Relaxed structures from a DFT study of Cd on Mo's site in Mo (Im-3m)

They can include metastable forms and reference structures, such as a clean host or a free molecule. Learned potentials proposed many of the starting structures, and made any amorphous part.

A periodic cell (CdMo215), relaxed in r2SCAN:
216
Lattice="-9.4532 9.4532 9.4532 9.4532 -9.4532 9.4532 9.4532 9.4532 -9.4532" pbc="T T T"
Mo 7.835 7.835 -7.835
Mo 6.297 6.297 -6.297
Mo 9.453 6.292 -6.292
Mo 6.292 9.453 -6.292
Mo 4.727 4.727 -4.727
Mo 7.879 4.728 -4.728
Mo 11.027 4.728 -4.728
Mo 4.728 7.879 -4.728
Mo 7.878 7.878 -4.716
Mo 4.728 11.027 -4.728
Mo 3.156 3.156 -3.156
Mo 6.303 6.303 -3.152
Mo 6.301 3.15 -3.15
Mo 9.453 3.149 -3.149
Mo 12.606 3.15 -3.15
Mo 3.15 6.301 -3.15
Mo 9.453 6.302 -3.149
Mo 3.149 9.453 -3.149
Mo 6.302 9.453 -3.149
Mo 3.15 12.606 -3.15
Mo 1.619 1.619 -1.619
Mo 4.737 1.575 -1.575
Mo 7.88 1.575 -1.575
Mo 11.026 1.575 -1.575
Mo 14.169 1.575 -1.575
Mo 1.575 4.737 -1.575
Mo 4.725 4.725 -1.574
Mo 7.877 4.727 -1.576
Mo 11.029 4.727 -1.576
Mo 1.575 7.88 -1.575
Mo 4.727 7.877 -1.576
Mo 7.878 7.878 -1.573
Mo 1.575 11.026 -1.575
Mo 4.727 11.029 -1.576
Mo 1.575 14.169 -1.575
Cd 0 0 0
Mo 3.123 0 0
Mo 6.292 0 0
Mo 9.453 0 0
Mo 12.614 0 0
Mo 15.783 0 0
Mo 0 3.123 0
Mo 3.161 3.161 0
Mo 6.305 3.151 0
Mo 9.453 3.151 0
Mo 12.602 3.151 0
Mo 0 6.292 0
Mo 3.151 6.305 0
Mo 6.304 6.304 0
Mo 9.453 6.302 0
Mo 0 9.453 0
Mo 3.151 9.453 0
Mo 6.302 9.453 0
Mo 0 12.614 0
Mo 3.151 12.602 0
Mo 0 15.783 0
Mo 1.619 -1.619 1.619
Mo 4.737 -1.575 1.575
Mo 7.88 -1.575 1.575
Mo 11.026 -1.575 1.575
Mo 14.169 -1.575 1.575
Mo -1.619 1.619 1.619
Mo 1.619 1.619 1.619
Mo 4.737 1.575 1.575
Mo 7.88 1.575 1.575
Mo 11.026 1.575 1.575
Mo 14.169 1.575 1.575
Mo -1.575 4.737 1.575
Mo 1.575 4.737 1.575
Mo 4.725 4.725 1.574
Mo 7.877 4.727 1.576
Mo 11.029 4.727 1.576
Mo -1.575 7.88 1.575
Mo 1.575 7.88 1.575
Mo 4.727 7.877 1.576
Mo 7.878 7.878 1.573
Mo -1.575 11.026 1.575
Mo 1.575 11.026 1.575
Mo 4.727 11.029 1.576
Mo -1.575 14.169 1.575
Mo 1.575 14.169 1.575
Mo 6.301 -3.15 3.15
Mo 9.453 -3.149 3.149
Mo 12.606 -3.15 3.15
Mo 0 0 3.123
Mo 6.301 3.15 3.15
Mo 9.453 3.149 3.149
Mo 12.606 3.15 3.15
Mo -3.15 6.301 3.15
Mo 3.15 6.301 3.15
Mo 9.453 6.302 3.149
Mo -3.149 9.453 3.149
Mo 3.149 9.453 3.149
Mo 6.302 9.453 3.149
Mo -3.15 12.606 3.15
Mo 3.15 12.606 3.15
Mo 3.156 -3.156 3.156
Mo 3.161 0 3.161
Mo 6.305 0 3.151
Mo 9.453 0 3.151
Mo 12.602 0 3.151
Mo -3.156 3.156 3.156
Mo 0 3.161 3.161
Mo 3.156 3.156 3.156
Mo 0 6.305 3.151
Mo 6.303 6.303 3.152
Mo 0 9.453 3.151
Mo 0 12.602 3.151
Mo 4.727 -4.727 4.727
Mo 7.879 -4.728 4.728
Mo 11.027 -4.728 4.728
Mo 1.575 -1.575 4.737
Mo 4.725 -1.574 4.725
Mo 7.877 -1.576 4.727
Mo 11.029 -1.576 4.727
Mo -1.575 1.575 4.737
Mo 1.575 1.575 4.737
Mo 4.725 1.574 4.725
Mo 7.877 1.576 4.727
Mo 11.029 1.576 4.727
Mo -4.727 4.727 4.727
Mo -1.574 4.725 4.725
Mo 1.574 4.725 4.725
Mo 4.727 4.727 4.727
Mo 7.879 4.728 4.728
Mo 11.027 4.728 4.728
Mo -4.728 7.879 4.728
Mo -1.576 7.877 4.727
Mo 1.576 7.877 4.727
Mo 4.728 7.879 4.728
Mo 7.878 7.878 4.716
Mo -4.728 11.027 4.728
Mo -1.576 11.029 4.727
Mo 1.576 11.029 4.727
Mo 4.728 11.027 4.728
Mo 6.297 -6.297 6.297
Mo 9.453 -6.292 6.292
Mo 6.303 -3.152 6.303
Mo 3.15 -3.15 6.301
Mo 9.453 -3.149 6.302
Mo 0 0 6.292
Mo 3.151 0 6.305
Mo 6.304 0 6.304
Mo 9.453 0 6.302
Mo -3.15 3.15 6.301
Mo 3.15 3.15 6.301
Mo 9.453 3.149 6.302
Mo 0 3.151 6.305
Mo 6.303 3.152 6.303
Mo -6.297 6.297 6.297
Mo -3.152 6.303 6.303
Mo 0 6.304 6.304
Mo 3.152 6.303 6.303
Mo 6.297 6.297 6.297
Mo 9.453 6.292 6.292
Mo -6.292 9.453 6.292
Mo -3.149 9.453 6.302
Mo 0 9.453 6.302
Mo 3.149 9.453 6.302
Mo 6.292 9.453 6.292
Mo 7.835 -7.835 7.835
Mo -7.835 7.835 7.835
Mo 7.835 7.835 7.835
Mo 4.728 -4.728 7.879
Mo 7.878 -4.716 7.878
Mo 1.575 -1.575 7.88
Mo 4.727 -1.576 7.877
Mo 7.878 -1.573 7.878
Mo -1.575 1.575 7.88
Mo 1.575 1.575 7.88
Mo 4.727 1.576 7.877
Mo 7.878 1.573 7.878
Mo -4.728 4.728 7.879
Mo -1.576 4.727 7.877
Mo 1.576 4.727 7.877
Mo 4.728 4.728 7.879
Mo 7.878 4.716 7.878
Mo -4.716 7.878 7.878
Mo -1.573 7.878 7.878
Mo 1.573 7.878 7.878
Mo 4.716 7.878 7.878
Mo 6.292 -6.292 9.453
Mo 3.149 -3.149 9.453
Mo 6.302 -3.149 9.453
Mo 0 0 9.453
Mo 3.151 0 9.453
Mo 6.302 0 9.453
Mo -3.149 3.149 9.453
Mo 3.149 3.149 9.453
Mo 6.302 3.149 9.453
Mo 0 3.151 9.453
Mo -6.292 6.292 9.453
Mo -3.149 6.302 9.453
Mo 0 6.302 9.453
Mo 3.149 6.302 9.453
Mo 6.292 6.292 9.453
Mo 4.728 -4.728 11.027
Mo 1.575 -1.575 11.026
Mo 4.727 -1.576 11.029
Mo -1.575 1.575 11.026
Mo 1.575 1.575 11.026
Mo 4.727 1.576 11.029
Mo -4.728 4.728 11.027
Mo -1.576 4.727 11.029
Mo 1.576 4.727 11.029
Mo 4.728 4.728 11.027
Mo 3.15 -3.15 12.606
Mo 0 0 12.614
Mo 3.151 0 12.602
Mo -3.15 3.15 12.606
Mo 3.15 3.15 12.606
Mo 0 3.151 12.602
Mo 1.575 -1.575 14.169
Mo -1.575 1.575 14.169
Mo 1.575 1.575 14.169
Mo 0 0 15.783
